Relaxed structures: P4/nmm TaMoN(001) on I41/amd Mg2NF(001)

2 cells of TaMoN(001) on 1 of Mg2NF(001), with [1-10] along [100]; the film is strained by −4.3% and −4.3% in the plane and +3.5% along its normal. The learned potential PET-MAD placed the film on the substrate, for up to three pairs of terminations. DFT then relaxed up to 6 Å on each side of the interface, with the rest of the substrate held and the rest of the film rigid, and the same atoms of each slab alone.

The interface (8 F, 16 Mg, 8 Mo, 16 N and 8 Ta atoms), relaxed in r2SCAN+rVV10:
56
Lattice="4.1561 0 0 0 4.1561 0 0 0 48" pbc="T T F"
Mg 2.074 2.078 7.029
F 4.154 2.078 7.091
N 2.074 0 7.359
Mg 4.153 4.154 7.617
Mg 2.076 4.155 9.456
N 4.155 0 9.832
F 2.077 2.076 9.889
Mg 4.154 2.077 10.221
Mg 0 0 11.963
F 2.078 0 12.332
N 0 2.078 12.332
Mg 2.078 2.078 12.701
Mg 0 2.078 14.46
F 0 0 14.829
N 2.078 2.078 14.829
Mg 2.078 0 15.197
Mg 2.078 2.078 16.956
N 2.078 0 17.325
F 0 2.078 17.325
Mg 0 0 17.694
Mg 2.078 0 19.453
N 0 0 19.822
F 2.078 2.078 19.822
Mg 0 2.078 20.191
Mg 0 0 21.966
N 0.001 2.078 22.31
F 2.078 0.001 22.518
Mg 2.079 2.079 22.689
Mg 0.001 2.079 24.599
F 0.001 0.001 24.741
Mg 2.079 0 24.844
N 2.079 2.078 24.759
N 2.079 0 26.916
N 0.001 2.079 26.888
Ta 2.079 2.079 27.132
Ta 0.001 0.001 27.389
Mo 0.002 2.079 29.15
Mo 2.08 0.001 29.151
Mo 0.002 0.001 30.746
Mo 2.08 2.079 30.759
Ta 2.079 0 32.636
Ta 0.001 2.078 32.636
N 0.001 0.001 33.007
N 2.079 2.079 33.007
N 2.079 0.001 34.941
N 0.001 2.079 34.941
Ta 0.001 0 35.307
Ta 2.079 2.079 35.307
Mo 4.155 2.077 37.167
Mo 2.077 4.155 37.167
Mo 4.155 0 38.785
Mo 2.077 2.078 38.785
Ta 2.078 0 40.714
Ta 0 2.079 40.714
N 2.079 2.077 41.065
N 0.001 4.155 41.065

The strained slab of P4/nmm TaMoN(001) alone (8 Mo, 8 N and 8 Ta atoms), relaxed in r2SCAN+rVV10:
24
Lattice="4.1561 0 0 0 4.1561 0 0 0 28" pbc="T T F"
N 2.085 0.001 6.911
N 0.007 2.079 6.911
Ta 0.007 0.001 7.274
Ta 2.085 2.079 7.274
Mo 2.085 0.001 9.205
Mo 0.007 2.079 9.205
Mo 0.007 0.001 10.788
Mo 2.085 2.079 10.788
Ta 2.085 0.001 12.666
Ta 0.007 2.079 12.666
N 0.006 0.001 13.037
N 2.084 2.079 13.037
N 2.084 0.002 14.971
N 0.006 2.08 14.971
Ta 0.006 0.001 15.337
Ta 2.084 2.079 15.337
Mo 2.082 0 17.197
Mo 0.004 2.078 17.197
Mo 0.004 0 18.815
Mo 2.082 2.078 18.815
Ta 2.083 0.001 20.744
Ta 0.005 2.079 20.744
N 0.006 0 21.095
N 2.084 2.078 21.095
